Relaxed structures from a DFT study of CH3NCH adsorbed on Ni/Si-terminated NiSi(010) (axes b < a < c)

They can include metastable forms and reference structures, such as a clean host or a free molecule. Learned potentials proposed many of the starting structures, and made any amorphous part.

A slab (C2H4NNi40Si40), relaxed in rev-vdW-DF2 with the first 32 atoms held:
87
Lattice="11.2008 0 0 -5.6004 10.3126 0 0 0 22.5" pbc="T T F"
Ni 1.742 0.04 6
Ni 7.342 0.04 6
Si -0.473 0.931 6
Si 5.128 0.931 6
Ni 1.058 2.618 6
Ni 6.659 2.618 6
Si 3.273 3.509 6
Si 8.873 3.509 6
Ni 1.742 5.196 6
Ni 7.343 5.196 6
Si -0.473 6.087 6
Si 5.128 6.087 6
Ni 1.058 7.774 6
Ni 6.659 7.774 6
Si -2.328 8.666 6
Si 3.273 8.666 6
Si 2.328 1.647 7.682
Si 7.928 1.647 7.682
Ni -1.058 2.538 7.682
Ni 4.542 2.538 7.682
Si 0.473 4.225 7.682
Si 6.073 4.225 7.682
Ni -1.742 5.117 7.682
Ni 3.858 5.117 7.682
Si -3.273 6.803 7.682
Si 2.328 6.803 7.682
Ni -1.058 7.695 7.682
Ni 4.542 7.695 7.682
Si 0.473 9.382 7.682
Si 6.073 9.382 7.682
Ni -1.742 10.273 7.682
Ni 3.858 10.273 7.682
Si -0.453 0.941 9.347
Ni 6.648 2.628 9.349
Si 3.269 3.527 9.343
Si 8.849 3.525 9.332
Si -0.48 6.106 9.346
Ni 1.055 7.779 9.336
Ni 6.649 7.784 9.345
Si 3.264 8.671 9.345
Ni 7.34 0.049 9.382
Ni 1.754 0.054 9.365
Si 5.134 0.915 9.354
Ni 1.076 2.635 9.399
Ni 1.748 5.204 9.366
Ni 7.331 5.208 9.36
Si 5.129 6.073 9.366
Si -2.337 8.682 9.356
Si 7.944 1.677 11.036
Ni 4.534 2.526 10.98
Ni -1.085 2.556 10.985
Si 0.406 4.275 11.009
Ni -1.758 5.141 11.011
Si -3.295 6.808 11.04
Si 2.346 6.79 11.025
Ni -1.099 7.701 11.028
Ni 4.53 7.684 11.007
Si 0.459 9.338 11.023
Si 6.054 9.37 11.025
Ni 3.877 10.278 11.008
Si 2.371 1.633 11.066
Si 6.081 4.196 11.067
Ni 3.895 5.1 11.095
Ni -1.707 10.28 11.092
Ni 7.37 0.05 12.484
Ni 1.016 2.691 12.482
Ni 1.715 0.066 12.566
Si -0.397 0.937 12.623
Ni 6.697 2.661 12.643
Ni 1.696 5.24 12.554
Ni 7.351 5.239 12.599
Ni 1.066 7.783 12.565
Ni 6.645 7.822 12.593
Si 5.264 0.896 12.709
Si 3.167 3.499 12.66
Si 8.824 3.499 12.679
Si -0.442 6.073 12.697
Si 5.219 6.089 12.683
Si -2.429 8.638 12.679
Si 3.206 8.623 12.653
C 5.104 2.159 14.08
N 4.067 3.054 14.138
H 5.605 1.986 15.043
H 2.844 4.299 15.31
C 3.654 3.567 15.444
H 4.504 4.067 15.936
H 3.291 2.75 16.088

A slab (C2H4NNi40Si40), relaxed in rev-vdW-DF2 with the first 32 atoms held:
87
Lattice="11.2008 0 0 -5.6004 10.3126 0 0 0 22.5" pbc="T T F"
Ni 1.742 0.04 6
Ni 7.342 0.04 6
Si -0.473 0.931 6
Si 5.128 0.931 6
Ni 1.058 2.618 6
Ni 6.659 2.618 6
Si 3.273 3.509 6
Si 8.873 3.509 6
Ni 1.742 5.196 6
Ni 7.343 5.196 6
Si -0.473 6.087 6
Si 5.128 6.087 6
Ni 1.058 7.774 6
Ni 6.659 7.774 6
Si -2.328 8.666 6
Si 3.273 8.666 6
Si 2.328 1.647 7.682
Si 7.928 1.647 7.682
Ni -1.058 2.538 7.682
Ni 4.542 2.538 7.682
Si 0.473 4.225 7.682
Si 6.073 4.225 7.682
Ni -1.742 5.117 7.682
Ni 3.858 5.117 7.682
Si -3.273 6.803 7.682
Si 2.328 6.803 7.682
Ni -1.058 7.695 7.682
Ni 4.542 7.695 7.682
Si 0.473 9.382 7.682
Si 6.073 9.382 7.682
Ni -1.742 10.273 7.682
Ni 3.858 10.273 7.682
Ni 1.73 0.059 9.345
Si 5.148 0.952 9.323
Ni 1.044 2.624 9.343
Ni 6.659 2.634 9.344
Si -0.444 6.082 9.339
Si -2.352 8.681 9.325
Ni 7.363 0.051 9.361
Si -0.492 0.931 9.371
Si 3.268 3.526 9.357
Si 8.864 3.5 9.355
Ni 1.751 5.204 9.372
Ni 7.332 5.196 9.396
Si 5.123 6.09 9.364
Ni 1.079 7.787 9.377
Ni 6.648 7.785 9.363
Si 3.282 8.678 9.358
Ni -1.047 7.707 10.95
Si 7.92 1.629 11.046
Si 2.322 1.658 11.023
Ni 4.511 2.533 11.017
Si 0.44 4.186 11.026
Ni -1.732 5.096 11.006
Si -3.191 6.824 10.994
Ni 4.532 7.713 11.046
Si 0.436 9.424 11.003
Si 6.072 9.393 11.039
Ni -1.734 10.302 10.955
Ni -1.095 2.511 11.06
Si 6.042 4.193 11.06
Ni 3.888 5.133 11.086
Si 2.354 6.807 11.064
Ni 3.888 10.27 11.118
Ni 1.697 5.213 12.539
Ni 7.346 5.261 12.51
Ni 0.99 7.829 12.519
Ni 6.814 7.866 12.518
Ni 1.794 0.066 12.562
Ni 7.284 0.066 12.579
Ni 1.06 2.644 12.591
Ni 6.63 2.619 12.584
Si 3.17 3.489 12.649
Si -0.418 6.067 12.626
Si 5.267 6.213 12.644
Si -0.346 0.901 12.713
Si 5.136 0.882 12.7
Si 8.749 3.488 12.673
Si 3.161 8.646 12.709
Si -2.251 8.692 12.684
N 4.429 6.649 14.255
C 3.653 7.714 14.273
H 3.183 7.962 15.237
H 3.967 4.875 15.281
C 4.579 5.782 15.425
H 5.631 5.477 15.518
H 4.254 6.303 16.334

A slab (C2H4NNi40Si40), relaxed in rev-vdW-DF2 with the first 32 atoms held:
87
Lattice="11.2008 0 0 -5.6004 10.3126 0 0 0 22.5" pbc="T T F"
Ni 1.742 0.04 6
Ni 7.342 0.04 6
Si -0.473 0.931 6
Si 5.128 0.931 6
Ni 1.058 2.618 6
Ni 6.659 2.618 6
Si 3.273 3.509 6
Si 8.873 3.509 6
Ni 1.742 5.196 6
Ni 7.343 5.196 6
Si -0.473 6.087 6
Si 5.128 6.087 6
Ni 1.058 7.774 6
Ni 6.659 7.774 6
Si -2.328 8.666 6
Si 3.273 8.666 6
Si 2.328 1.647 7.682
Si 7.928 1.647 7.682
Ni -1.058 2.538 7.682
Ni 4.542 2.538 7.682
Si 0.473 4.225 7.682
Si 6.073 4.225 7.682
Ni -1.742 5.117 7.682
Ni 3.858 5.117 7.682
Si -3.273 6.803 7.682
Si 2.328 6.803 7.682
Ni -1.058 7.695 7.682
Ni 4.542 7.695 7.682
Si 0.473 9.382 7.682
Si 6.073 9.382 7.682
Ni -1.742 10.273 7.682
Ni 3.858 10.273 7.682
Si 5.157 0.927 9.34
Si 3.24 3.525 9.319
Ni 1.727 5.215 9.35
Si 5.142 6.114 9.326
Ni 1.043 7.781 9.342
Ni 6.663 7.788 9.349
Ni 1.733 0.04 9.395
Ni 7.354 0.047 9.369
Si -0.473 0.927 9.359
Ni 1.044 2.629 9.354
Ni 6.682 2.631 9.386
Si 8.883 3.526 9.357
Ni 7.363 5.209 9.361
Si -0.489 6.081 9.375
Si -2.333 8.659 9.354
Si 3.267 8.679 9.357
Ni 4.536 2.551 10.938
Si 2.394 1.671 10.998
Ni -1.064 2.549 11.033
Si 6.017 4.277 10.987
Ni 3.855 5.15 10.956
Si -3.267 6.78 11.047
Si 2.312 6.815 11.027
Ni -1.083 7.671 11.05
Ni 4.504 7.693 11.027
Si 0.449 9.348 11.03
Ni -1.728 10.257 11.004
Si 7.96 1.634 11.062
Si 0.483 4.219 11.056
Ni -1.702 5.108 11.131
Si 6.045 9.349 11.06
Ni 3.891 10.281 11.082
Ni 1.758 0.096 12.501
Ni 6.576 2.68 12.474
Ni 7.307 0.061 12.555
Si 5.184 0.918 12.623
Ni 1.213 2.694 12.559
Ni 1.796 5.225 12.575
Ni 7.283 5.215 12.569
Ni 1.062 7.81 12.6
Ni 6.635 7.768 12.575
Si -0.338 1.026 12.661
Si 3.347 3.533 12.683
Si 8.738 3.465 12.666
Si 5.137 6.033 12.699
Si -0.345 6.069 12.714
Si -2.442 8.636 12.662
Si 3.177 8.647 12.668
C 10.162 1.708 14.27
N 9.391 2.78 14.27
H 10.42 1.294 15.256
H 7.777 3.238 15.545
C 8.871 3.35 15.519
H -2.09 4.422 15.56
H 9.317 2.837 16.381
